Relaxed crystal structures

Sr8Bi3SbTe2 (C2), relaxed in r2SCAN+rVV10:
{"group": "C2", "cell": {"a": 14.175, "b": 10.033, "c": 10.017, "beta": 134.97}, "sites": [["Sr", "4c", 0.0724, 0.0732, 0.2533], ["Sr", "4c", 0.4279, 0.9252, 0.612], ["Sr", "4c", 0.6787, 0.3213, 0.7465], ["Sr", "4c", 0.824, 0.6745, 0.8921], ["Sb", "2a", 0, 0.3673, 0], ["Bi", "2b", 0, 0.1294, 0.5], ["Bi", "4c", 0.3809, 0.2491, 0.631], ["Te", "4c", 0.75, -0.0017, 0.8751]]}

NaBa2BiTe (P4/nmm), relaxed in r2SCAN+rVV10:
{"group": "P4/nmm", "origin": 2, "cell": {"a": 5.03, "c": 15.556}, "sites": [["Na", "2a", 0.75, 0.25, 0], ["Bi", "2c", 0.25, 0.25, 0.1355], ["Ba", "2c", 0.25, 0.25, 0.822], ["Ba", "2c", 0.25, 0.25, 0.381], ["Te", "2c", 0.25, 0.25, 0.6046]]}

NaBa7Bi3Te3 (R3), relaxed in r2SCAN+rVV10:
{"group": "R3", "cell": {"a": 14.736, "c": 9.189}, "sites": [["Ba", "3a", 0, 0, 0.144], ["Na", "3a", 0, 0, 0.5551], ["Ba", "9b", 0.8792, 0.2606, 0.6225], ["Ba", "9b", 0.396, 0.2699, 0.1113], ["Bi", "9b", 0.8309, 0.0451, 0.407], ["Te", "9b", 0.2144, 0.0441, 0.9271]]}

Ba4Sr4Bi3SbTe2 (C2), relaxed in r2SCAN+rVV10:
{"group": "C2", "cell": {"a": 14.479, "b": 10.3, "c": 10.275, "beta": 134.74}, "sites": [["Ba", "4c", 0.0718, 0.0732, 0.2502], ["Sr", "4c", 0.4293, 0.9263, 0.6157], ["Sr", "4c", 0.6792, 0.3208, 0.7465], ["Ba", "4c", 0.8247, 0.6758, 0.8922], ["Sb", "2a", 0, 0.3706, 0], ["Bi", "2b", 0, 0.1311, 0.5], ["Bi", "4c", 0.3802, 0.2484, 0.622], ["Te", "4c", 0.7417, 1.0007, 0.8667]]}

Sr8Bi3AsTe2 (C2), relaxed in r2SCAN+rVV10:
{"group": "C2", "cell": {"a": 14.015, "b": 9.988, "c": 9.91, "beta": 134.93}, "sites": [["Sr", "4c", 0.073, 0.0732, 0.251], ["Sr", "4c", 0.4308, 0.9212, 0.6256], ["Sr", "4c", 0.6872, 0.3202, 0.7527], ["Sr", "4c", 0.825, 0.6707, 0.8938], ["As", "2a", 0, 0.3621, 0], ["Bi", "2b", 0, 0.1271, 0.5], ["Bi", "4c", 0.3818, 0.2473, 0.632], ["Te", "4c", 0.7503, 0.9956, 0.8758]]}

Sr8Bi3SbTe2 (P1), relaxed in r2SCAN+rVV10:
{"group": "P1", "cell": {"a": 8.687, "b": 8.688, "c": 8.677, "alpha": 109.4, "beta": 109.48, "gamma": 109.53}, "sites": [["Sr", "1a", 0.144, 0.144, 0.144], ["Sr", "1a", 0.632, 0.6361, 0.6369], ["Sr", "1a", 0.5042, 0.0021, 0.3538], ["Sr", "1a", 0.3671, 0.5037, 0.0019], ["Sr", "1a", 0.0011, 0.3533, 0.4885], ["Sr", "1a", 0.4946, -0.0031, 0.852], ["Sr", "1a", 0.8486, 0.4992, -0.0036], ["Sr", "1a", -0.0076, 0.852, 0.484], ["Bi", "1a", 0.2475, 0.626, 0.3662], ["Bi", "1a", 0.3727, 0.2445, 0.6218], ["Bi", "1a", 0.6234, 0.371, 0.2481], ["Sb", "1a", 0.7485, 0.8763, 0.1168], ["Te", "1a", 0.1169, 0.7458, 0.8659], ["Te", "1a", 0.8792, 0.1278, 0.7477]]}

Sr8Bi3SbTe2 (Pm), relaxed in r2SCAN+rVV10:
{"group": "Pm", "cell": {"a": 13.446, "b": 4.994, "c": 8.415, "beta": 89.92}, "sites": [["Te", "1a", 0, 0, 0], ["Te", "1a", 0.4989, 0, 0.4985], ["Sr", "1b", 0.0469, 0.5, 0.2512], ["Sr", "1b", 0.9544, 0.5, 0.7469], ["Sr", "1b", 0.5417, 0.5, 0.2445], ["Sr", "1b", 0.4513, 0.5, 0.7517], ["Sr", "1a", 0.2808, 0, 0.3462], ["Sr", "1a", 0.718, 0, 0.6473], ["Sr", "1a", 0.78, 0, 0.1485], ["Sr", "1a", 0.2197, 0, 0.853], ["Sb", "1b", 0.3129, 0.5, 0.0821], ["Bi", "1b", 0.684, 0.5, 0.9153], ["Bi", "1b", 0.8147, 0.5, 0.4154], ["Bi", "1b", 0.187, 0.5, 0.5833]]}
